Relaxed crystal structures

MgZn7O8 (P3m1), relaxed in HSE06:
{"group": "P3m1", "cell": {"a": 6.503, "c": 5.209}, "sites": [["Mg", "1a", 0, 0, 0], ["Zn", "1b", "1/3", "2/3", 0.4989], ["Zn", "3d", 0.5007, 0.4993, 0.9981], ["Zn", "3d", 0.8333, 0.1667, 0.5005], ["O", "1a", 0, 0, 0.3791], ["O", "1b", "1/3", "2/3", 0.8807], ["O", "3d", 0.5001, 0.4999, 0.3804], ["O", "3d", 0.8344, 0.1656, 0.8817]]}

LaZnSbO (P4/nmm), relaxed in HSE06:
{"group": "P4/nmm", "origin": 2, "cell": {"a": 4.23, "c": 9.607}, "sites": [["La", "2c", 0.25, 0.25, 0.3812], ["Zn", "2a", 0.75, 0.25, 0], ["Sb", "2c", 0.25, 0.25, 0.821], ["O", "2b", 0.75, 0.25, 0.5]]}

CdZn3O4 (Pmn21), relaxed in HSE06:
{"group": "Pmn2_1", "cell": {"a": 6.679, "b": 5.779, "c": 5.35}, "sites": [["Cd", "2a", 0, 0.1637, 0], ["Zn", "2a", 0, 0.8229, 0.5022], ["Zn", "4b", 0.2487, 0.3363, 0.5007], ["O", "2a", 0, 0.1589, 0.4153], ["O", "2a", 0, 0.8043, 0.8727], ["O", "4b", 0.2336, 0.6553, 0.3703]]}
